Relaxed point defects in YSc3O6 (P21/m)

Each is one defect in a periodic cell, named by the atoms that it adds and removes. Nearby atoms may have rearranged, and its site needn't be the most stable one. Unless it was free, the lattice is the bulk crystal's, which may come from another functional.

One interstitial Si atom (O48Sc24SiY8, charge +2), loosely relaxed in r2SCAN:
81
Lattice="-5.9269 0 -8.359 8.6502 -6.3667 0.001 -8.6502 -6.3667 -0.001" pbc="T T T"
Sc -8.567 -8.698 -8.325
Sc -8.566 -5.626 -8.324
Sc -0.129 -5.526 -8.226
Sc -8.778 -2.429 -8.226
O -7.049 -10.355 -8.036
O -6.956 -7.163 -8.024
O 1.52 -7.166 -7.996
O -7.048 -3.974 -8.036
O -2.184 -8.8 -7.488
O -2.185 -5.521 -7.488
O -10.893 -8.541 -7.4
O -10.893 -5.782 -7.4
Si -10.059 -7.162 -6.882
Y -5.899 -8.788 -6.724
Y 2.59 -5.592 -6.733
Y -5.898 -5.546 -6.724
Y -6.059 -2.377 -6.733
O -4.161 -10.367 -6.465
O -4.162 -3.955 -6.465
O -4.106 -7.161 -6.44
O -4.319 -0.794 -6.413
O -8.218 -8.872 -6.198
O 0.231 -8.756 -6.186
O 0.23 -5.567 -6.187
O -8.218 -5.449 -6.198
Sc -2.885 -8.744 -5.571
Sc -2.884 -5.58 -5.571
Sc -3.174 -11.857 -5.481
Sc -3.172 -2.468 -5.479
O -10.49 -7.162 -5.196
Sc -8.305 -7.16 -4.993
O -6.294 -7.16 -4.987
O -6.35 -10.386 -4.919
Sc 0.149 -7.16 -4.912
O 2.228 -7.161 -4.913
Sc -8.508 -3.981 -4.904
Sc 0.143 -3.973 -4.903
O -6.351 -3.936 -4.918
O -1.961 -10.389 -4.657
O -1.914 -7.162 -4.668
O -1.961 -3.936 -4.657
O -4.009 -8.764 -3.703
O -4.009 -5.558 -3.702
O 4.617 -5.589 -3.63
O -4.033 -2.367 -3.632
Sc -6.074 -8.78 -3.441
Sc 2.523 -8.753 -3.411
O 0.444 -8.75 -3.377
O -8.231 -5.585 -3.426
O 0.444 -5.574 -3.377
Sc 2.523 -5.571 -3.413
Sc -6.074 -5.544 -3.442
O 0.421 -2.375 -3.425
Sc -3.018 -7.162 -2.767
Sc -3.023 -10.32 -2.717
Sc -3.023 -4.003 -2.716
Sc 5.469 -7.161 -2.574
O -6.286 -7.161 -2.228
O 2.526 -7.161 -2.128
O -6.176 -4 -2.13
O 2.474 -3.957 -2.131
O -1.852 -11.969 -1.93
O -1.753 -8.753 -1.928
O -1.754 -5.57 -1.929
O -1.852 -2.354 -1.931
Y -8.763 -7.158 -1.727
Y 0.052 -10.343 -1.637
Y 0.092 -7.157 -1.643
Y 0.051 -3.97 -1.636
O -3.819 -7.162 -0.95
O -3.763 -10.265 -0.791
O -3.762 -4.058 -0.79
O 4.854 -7.162 -0.737
O 1.191 -8.782 -0.372
O -7.548 -5.602 -0.387
O 1.194 -5.535 -0.372
O 1.104 -2.35 -0.386
Sc -6.173 -7.161 -0.237
Sc 2.826 -10.352 -0.082
Sc 2.824 -3.972 -0.084
Sc 2.804 -7.162 -0.039

One interstitial Si atom (O48Sc24SiY8, charge +4), loosely relaxed in r2SCAN:
81
Lattice="-5.9269 0 -8.359 8.6502 -6.3667 0.001 -8.6502 -6.3667 -0.001" pbc="T T T"
Sc -8.774 -8.758 -8.302
Sc -8.776 -5.565 -8.302
Sc -0.128 -5.564 -8.232
Sc -8.776 -2.392 -8.234
O 1.613 -7.164 -7.974
O -7.099 -10.29 -7.948
O -7.124 -7.164 -7.913
O -7.102 -4.039 -7.947
O -10.864 -8.73 -7.683
O -10.865 -5.592 -7.683
O -2.149 -8.752 -7.479
O -2.151 -5.571 -7.48
Y -5.984 -11.854 -6.808
Y -5.896 -8.74 -6.75
Y -5.898 -5.594 -6.751
Y -5.983 -2.479 -6.808
O -4.148 -7.162 -6.451
O -4.07 -10.36 -6.441
O -4.068 -3.961 -6.44
O -4.043 -0.793 -6.27
O 0.321 -8.719 -6.172
O 0.32 -5.605 -6.173
O -8.816 -8.785 -6.143
O -8.813 -5.54 -6.142
Sc -11.097 -5.462 -5.742
Sc -2.445 -2.495 -5.741
Sc -2.937 -8.752 -5.59
Sc -2.939 -5.572 -5.59
O -6.379 -10.32 -4.958
O -6.424 -7.161 -5.024
O -6.377 -4.001 -4.958
Sc -8.506 -7.163 -4.89
Sc 0.083 -7.161 -4.911
O 2.505 -7.163 -4.906
Sc -8.47 -3.954 -4.907
Sc 0.179 -4.003 -4.907
O -1.912 -7.162 -4.664
Si 4.145 -7.161 -4.721
O -1.889 -10.274 -4.588
O -10.591 -7.162 -4.627
O -1.89 -4.05 -4.587
O 4.548 -5.818 -3.878
O -4.102 -2.138 -3.882
O -4.025 -8.763 -3.702
O -4.024 -5.56 -3.702
Sc -6.096 -8.74 -3.481
Sc -6.095 -5.585 -3.482
O 0.442 -8.73 -3.384
O -8.207 -5.572 -3.403
O 0.441 -5.595 -3.382
O 0.443 -2.387 -3.404
Sc 2.442 -8.851 -3.276
Sc 2.442 -5.474 -3.278
Sc -3.03 -7.162 -2.799
Sc -2.997 -10.281 -2.746
Sc -2.997 -4.042 -2.745
Sc -2.794 -0.795 -2.594
O -6.198 -7.161 -2.212
O 2.468 -7.161 -2.146
O -6.192 -4.047 -2.136
O 2.457 -3.912 -2.136
O -1.781 -11.923 -1.91
O -1.806 -8.783 -1.929
O -1.804 -5.541 -1.928
O -1.782 -2.4 -1.911
Y 0.005 -10.359 -1.618
Y -8.542 -7.162 -1.601
Y -0.005 -7.162 -1.588
Y 0.003 -3.951 -1.614
O -3.761 -10.38 -0.878
O -3.74 -7.162 -0.91
O -3.762 -3.944 -0.878
O 4.902 -7.162 -0.843
O 1.141 -8.751 -0.387
O -7.531 -5.568 -0.359
O 1.14 -5.567 -0.389
O 1.122 -2.384 -0.355
Sc -5.792 -7.162 -0.244
Sc 2.788 -10.314 -0.079
Sc 2.839 -7.163 -0.063
Sc 2.787 -4.007 -0.079

One interstitial Si atom (O48Sc24SiY8), loosely relaxed in r2SCAN:
81
Lattice="-5.9269 0 -8.359 8.6502 -6.3667 0.001 -8.6502 -6.3667 -0.001" pbc="T T T"
Sc -0.072 -5.527 -8.247
Sc -8.722 -2.433 -8.248
O -6.95 -7.162 -8.052
O -7.003 -10.332 -8.014
O 1.598 -7.165 -8.002
O -7.002 -3.996 -8.013
O -10.865 -8.563 -7.559
O -10.864 -5.764 -7.559
O -2.161 -8.808 -7.493
O -2.161 -5.517 -7.493
Si -10.025 -7.165 -6.999
Y -5.925 -8.769 -6.734
Y -5.924 -5.564 -6.735
Y 2.697 -5.586 -6.729
Y -5.954 -2.382 -6.73
O -4.108 -10.405 -6.455
O -4.12 -7.162 -6.455
O -4.106 -3.919 -6.455
O -4.187 -0.795 -6.356
O -8.312 -8.861 -6.227
O 0.295 -8.748 -6.204
O 0.296 -5.575 -6.204
O -8.312 -5.461 -6.227
Sc -2.908 -8.786 -5.599
Sc -2.909 -5.54 -5.598
Sc -2.923 -12.011 -5.454
Sc -2.925 -2.315 -5.455
O -6.342 -10.362 -4.951
Sc -8.54 -7.159 -4.958
O -6.389 -7.159 -5.011
O -6.342 -3.958 -4.95
Sc 0.177 -7.16 -4.942
O 2.278 -7.161 -4.928
Sc -8.482 -3.969 -4.929
Sc 0.167 -3.985 -4.928
O -1.909 -10.368 -4.654
O -1.892 -7.163 -4.748
O -1.909 -3.957 -4.655
O -1.851 -0.793 -4.127
O -4.008 -8.76 -3.739
O -4.008 -5.562 -3.737
O 4.616 -5.542 -3.654
O -4.034 -2.414 -3.654
Sc -6.091 -8.769 -3.489
Sc -6.091 -5.555 -3.488
Sc 2.559 -8.764 -3.422
O 0.478 -8.733 -3.394
O 0.478 -5.591 -3.393
Sc 2.558 -5.561 -3.423
O -8.215 -5.52 -3.427
O 0.434 -2.438 -3.426
Sc -2.962 -7.162 -2.852
Sc -3.013 -10.325 -2.738
Sc 5.471 -7.161 -2.655
Sc -3.012 -3.998 -2.738
O -6.352 -7.161 -2.287
O 2.489 -3.947 -2.15
O 2.58 -7.161 -2.139
O -6.164 -4.008 -2.149
O -1.726 -8.743 -1.963
O -1.727 -5.58 -1.962
O -1.824 -11.882 -1.852
O -1.821 -2.444 -1.852
Y -8.828 -7.157 -1.787
Y 0.125 -7.158 -1.652
Y 0.062 -10.346 -1.647
Y 0.063 -3.969 -1.646
O -3.861 -7.164 -1.124
O -3.749 -10.288 -0.824
O -3.751 -4.037 -0.825
O 4.919 -7.164 -0.708
O 1.209 -8.773 -0.38
O -7.531 -5.606 -0.405
O 1.211 -5.544 -0.381
O 1.119 -2.345 -0.404
Sc -6.139 -7.161 -0.333
Sc 2.843 -10.367 -0.082
Sc 2.841 -3.961 -0.084
Sc -2.66 -8.679 -0.028
Sc 2.859 -7.164 -0.041
Sc -2.664 -5.647 -0.028

One interstitial Si atom (O48Sc24SiY8, charge +3, atomic moments summing to 0.7 μB), loosely relaxed in r2SCAN:
81
Lattice="-5.9269 0 -8.359 8.6502 -6.3667 0.001 -8.6502 -6.3667 -0.001" pbc="T T T"
Sc -0.153 -5.522 -8.249
Sc -8.802 -2.434 -8.25
O -6.97 -7.162 -8.054
O -7.105 -10.283 -7.974
O 1.518 -7.166 -7.952
O -7.104 -4.044 -7.975
O -2.187 -8.795 -7.518
O -2.188 -5.527 -7.518
O -10.756 -8.478 -7.351
O -10.756 -5.843 -7.352
Y -5.91 -8.744 -6.738
Y -5.91 -5.592 -6.737
Y 2.596 -5.567 -6.724
Y -6.054 -2.402 -6.724
Si -9.753 -7.161 -6.649
O -4.156 -10.366 -6.467
O -4.125 -7.162 -6.461
O -4.156 -3.956 -6.466
O -4.29 -0.793 -6.419
O 0.207 -8.796 -6.198
O -8.542 -8.49 -6.186
O -8.542 -5.832 -6.185
O 0.207 -5.527 -6.198
Sc -2.886 -8.757 -5.602
Sc -2.887 -5.568 -5.602
Sc -3.146 -11.885 -5.521
Sc -3.146 -2.439 -5.521
O -10.466 -7.161 -5.074
O -6.417 -10.293 -4.977
Sc 0.143 -7.161 -4.952
O -6.418 -4.028 -4.976
O -6.31 -7.16 -4.936
O 2.224 -7.161 -4.94
Sc -8.536 -4.018 -4.939
Sc 0.115 -3.938 -4.938
O -1.954 -10.395 -4.672
O -1.911 -7.162 -4.718
O -1.953 -3.929 -4.674
Sc -8.272 -7.162 -4.58
O -3.996 -8.776 -3.729
O 4.619 -5.594 -3.656
O -3.996 -5.546 -3.728
O -4.031 -2.36 -3.658
Sc -6.024 -8.786 -3.4
O 0.436 -8.79 -3.431
Sc 2.519 -8.751 -3.428
Sc 2.519 -5.574 -3.428
Sc -6.025 -5.539 -3.402
O 0.436 -5.534 -3.431
O -8.216 -5.532 -3.35
O 0.436 -2.424 -3.349
Sc -3.005 -10.342 -2.758
Sc -2.985 -7.161 -2.846
Sc -3.004 -3.98 -2.758
Sc 5.541 -7.161 -2.622
O -6.295 -7.161 -2.188
O 2.46 -7.162 -2.161
O -6.177 -3.974 -2.136
O 2.472 -3.983 -2.135
O -1.742 -8.762 -1.969
O -1.742 -5.562 -1.969
O -1.827 -11.962 -1.904
O -1.827 -2.361 -1.905
Y 0.086 -7.158 -1.673
Y 0.052 -10.331 -1.626
Y 0.052 -3.984 -1.626
Y -0.074 -0.791 -1.548
O -3.807 -7.163 -1.05
O -3.781 -10.269 -0.833
O 4.852 -7.162 -0.795
O -3.779 -4.055 -0.834
O 1.183 -8.775 -0.374
O 1.185 -5.542 -0.373
O -7.512 -5.584 -0.343
O 1.138 -2.368 -0.341
Sc -6.021 -7.162 -0.162
Sc 2.827 -10.363 -0.084
Sc -2.689 -8.683 -0.077
Sc 2.795 -7.163 -0.071
Sc -2.688 -5.639 -0.077
Sc 2.824 -3.961 -0.084
